Relaxed structures from a DFT study of acetone adsorbed on amorphous SiO2 with 2.1 OSiMe3 and 2.1 OH per nm²

They can include metastable forms and reference structures, such as a clean host or a free molecule. Learned potentials proposed many of the starting structures, and made any amorphous part.

A slab (C12H42O61Si32), relaxed in r2SCAN+rVV10 with the first 34 atoms held:
147
Lattice="12.0481 0 0 -0.1842 12.0409 0 0 0 35" pbc="T T F"
H 6.495 8.504 5
H 1.397 2.37 5.221
H 5.891 4.253 5.189
H 11.44 11.547 5.236
O 0.269 11.591 5.618
O 0.771 2.226 5.933
O 8.161 3.645 6.092
H 10.633 4.226 6.212
Si 6.606 3.958 6.436
Si 6.571 8.685 6.449
Si 0.771 0.764 6.654
O 7.192 10.182 6.744
H 2.94 4.14 6.884
Si 9.444 3.98 7.027
O 5.941 2.668 7.147
O 7.549 7.546 7.092
O 5.076 8.57 7.086
O 2.237 0.405 7.21
O 6.488 5.182 7.481
O 9.145 0.083 7.704
O 11.695 0.874 7.784
O 9.067 5.368 7.81
O 3.884 10.753 7.875
O 9.703 2.679 7.951
Si 7.654 6.183 7.968
Si 7.948 10.878 8
Si 3.326 0.06 8.346
Si 10.2 1.178 8.301
Si 4.285 9.267 8.312
O 8.806 9.659 8.647
O 2.967 8.441 8.835
O 6.863 11.426 9.101
O 5.329 9.28 9.562
O 2.308 11.819 9.685
Si 3.014 4.3 8.333
O 3.015 5.895 8.462
O 4.472 1.163 8.661
Si 5.366 2.514 8.668
O 4.383 3.745 8.99
O 1.803 3.612 9.167
O 7.317 6.445 9.526
Si 2.852 7.022 9.578
O 6.534 2.615 9.806
O 10.34 1.092 9.905
Si 9.206 9.472 10.208
O 1.412 6.791 10.29
O 10.689 10.02 10.447
O 11.738 3.255 10.572
O 4.14 7.027 10.579
Si 1.305 3.324 10.684
O 9.014 7.964 10.723
Si 7.106 11.475 10.701
O 9.046 3.162 10.791
Si 10.458 2.346 10.938
Si 4.969 8.398 10.913
Si 7.61 2.428 11.009
Si 7.67 7.079 10.965
Si 2.015 0.304 11.136
O 7.942 0.848 11.071
O 8.184 10.352 11.103
O 1.991 1.939 11.222
O 0.317 11.856 11.348
O 6.413 7.983 11.508
O 1.684 4.587 11.664
O 5.856 11.263 11.704
Si 1.158 6.135 11.759
O 3.964 9.25 11.849
Si 11.427 10.619 11.753
O 7.971 5.992 12.105
O 0.298 9.388 12.252
O 2.76 11.631 12.263
O 10.723 1.81 12.43
O 11.695 6.17 12.351
O 7.115 2.757 12.519
O 1.934 7.194 12.738
O 10.329 11.219 12.81
Si 3.362 10.28 12.945
Si 1.145 8.512 13.323
H 7.965 10.233 13.357
Si 5.956 11.217 13.351
Si 10.302 0.668 13.49
H 4.411 3.263 13.681
Si 8.313 6.179 13.698
Si 7.363 1.823 13.844
O 9.692 7.043 13.809
O 7.135 10.22 13.849
O 6.226 0.684 13.888
O 8.762 1.007 13.881
H 5.285 4.79 13.878
Si 11.235 6.609 13.879
O 2.27 9.523 13.879
O 4.566 10.665 13.936
H 1.723 3.467 14.267
H 6.936 7.876 14.257
C 4.706 4.027 14.404
O 8.655 4.776 14.377
O 0.05 7.929 14.355
O 7.112 6.951 14.464
H 8.022 4.138 14.745
O 11.214 0.72 14.798
H 3.797 4.502 14.774
O 11.545 5.441 14.921
H 0.478 2.57 15.132
O 7.14 2.748 15.15
H 2.531 6.292 15.209
C 1.287 3.291 15.254
H 10.468 9.743 15.447
Si 5.683 3.309 15.813
H 4.436 1.163 15.902
H 2.059 2.839 15.881
H 9.032 10.654 15.935
H 1.249 10.957 15.862
Si 0.646 4.869 15.963
C 2.001 6.134 16.152
C 10.074 10.442 16.19
Si 11.091 12.001 16.283
H 1.63 7.103 16.484
H 1.613 0.491 16.639
C 4.823 1.877 16.631
H 6.686 5.437 16.585
C 0.829 11.62 16.623
H 9.544 5.366 16.733
H 2.734 5.786 16.885
C 6.158 4.603 17.052
H 3.987 2.232 17.239
H 11.291 7.156 17.214
H 10.075 9.927 17.154
H 5.507 1.343 17.296
H 9.537 1.392 17.277
O -0.053 4.507 17.392
C 10.576 1.152 17.523
H 11.143 2.087 17.525
H 5.261 5.007 17.529
H 0.945 11.127 17.591
H 9.445 3.94 17.769
H 6.793 4.185 17.836
C 9.672 5.008 17.755
C 11.095 5.248 18.241
C 11.419 6.739 18.216
H 8.958 5.526 18.399
H 10.596 0.739 18.534
H 0.396 6.919 18.545
H 10.745 7.275 18.887
H 11.084 3.616 19.648
C 11.29 4.688 19.642
H 0.269 4.844 19.974
H 10.616 5.177 20.347

A slab (C9H36O60Si32), relaxed in r2SCAN+rVV10 with the first 34 atoms held:
137
Lattice="12.0481 0 0 -0.1842 12.0409 0 0 0 31" pbc="T T F"
H 6.495 8.504 5
H 1.397 2.37 5.221
H 5.891 4.253 5.189
H 11.44 11.547 5.236
O 0.269 11.591 5.618
O 0.771 2.226 5.933
O 8.161 3.645 6.092
H 10.633 4.226 6.212
Si 6.606 3.958 6.436
Si 6.571 8.685 6.449
Si 0.771 0.764 6.654
O 7.192 10.182 6.744
H 2.94 4.14 6.884
Si 9.444 3.98 7.027
O 5.941 2.668 7.147
O 7.549 7.546 7.092
O 5.076 8.57 7.086
O 2.237 0.405 7.21
O 6.488 5.182 7.481
O 9.145 0.083 7.704
O 11.695 0.874 7.784
O 9.067 5.368 7.81
O 3.884 10.753 7.875
O 9.703 2.679 7.951
Si 7.654 6.183 7.968
Si 7.948 10.878 8
Si 3.326 0.06 8.346
Si 10.2 1.178 8.301
Si 4.285 9.267 8.312
O 8.806 9.659 8.647
O 2.967 8.441 8.835
O 6.863 11.426 9.101
O 5.329 9.28 9.562
O 2.308 11.819 9.685
Si 3.015 4.298 8.332
O 3.025 5.894 8.464
O 4.473 1.162 8.66
Si 5.366 2.514 8.667
O 4.38 3.741 8.989
O 1.8 3.615 9.164
O 7.302 6.466 9.514
Si 2.859 7.022 9.575
O 6.534 2.624 9.799
O 10.347 1.097 9.903
Si 9.186 9.471 10.214
O 1.417 6.793 10.284
O 10.675 10.004 10.451
O 11.729 3.272 10.565
O 4.136 7.037 10.588
Si 1.295 3.321 10.678
O 9.002 7.963 10.744
Si 7.097 11.495 10.706
O 9.044 3.166 10.786
Si 10.455 2.353 10.935
Si 4.977 8.4 10.922
O 7.955 0.862 11.046
Si 7.603 2.438 11.009
Si 7.665 7.064 10.961
Si 2.002 0.3 11.13
O 8.159 10.351 11.105
O 1.971 1.934 11.218
O 0.308 11.841 11.322
O 6.409 7.95 11.53
O 1.682 4.581 11.662
Si 1.161 6.128 11.744
Si 11.426 10.607 11.744
O 5.848 11.332 11.72
O 3.993 9.259 11.874
O 7.978 5.902 12.018
O 0.3 9.377 12.249
O 11.687 6.175 12.312
O 2.732 11.619 12.261
O 10.757 1.8 12.417
O 7.082 2.776 12.505
O 1.926 7.176 12.745
O 10.345 11.204 12.812
Si 3.365 10.291 12.956
Si 1.142 8.501 13.318
H 7.906 10.253 13.329
Si 5.938 11.314 13.376
Si 10.289 0.661 13.46
Si 8.514 5.72 13.536
O 9.204 4.259 13.656
O 8.741 0.979 13.786
O 9.66 6.854 13.844
O 6.205 0.778 13.93
Si 7.389 1.887 13.854
Si 11.247 6.572 13.85
O 2.274 9.504 13.879
O 7.118 10.33 13.879
O 4.544 10.739 13.946
H 9.93 4.191 14.288
O 0.021 7.907 14.335
H 1.914 3.392 14.62
O 7.298 5.89 14.596
H 6.827 6.727 14.582
O 11.164 0.739 14.801
O 11.593 5.359 14.849
O 7.351 2.768 15.178
H 0.51 2.563 15.289
H 2.542 6.291 15.324
H 10.306 9.736 15.336
H 4.334 3.219 15.428
C 1.306 3.273 15.521
H 5.061 4.803 15.715
H 8.903 10.687 15.834
H 1.123 10.795 15.809
Si 0.613 4.908 16.053
C 9.933 10.429 16.093
C 4.889 3.819 16.154
C 1.95 6.189 16.237
Si 11.014 11.937 16.239
H 1.942 2.835 16.293
H 1.54 7.169 16.491
H 1.561 0.316 16.586
Si 6.499 2.995 16.578
C 0.734 11.474 16.571
H 5.554 0.712 16.722
H 4.257 3.941 17.037
H 2.635 5.895 17.036
H 9.907 9.89 17.044
H 9.583 1.465 17.234
H 7.834 4.98 17.15
C 6.189 1.331 17.36
H 7.122 0.788 17.529
C 10.545 1.05 17.546
H 10.774 4.159 17.465
H 0.831 10.973 17.538
C 11.648 4.796 17.609
H 11.23 1.882 17.716
C 7.547 4.067 17.677
H 11.289 5.785 17.905
H 8.457 3.55 17.991
H 5.69 1.437 18.327
H 0.177 4.389 18.443
H 10.397 0.537 18.499
H 7.005 4.354 18.581
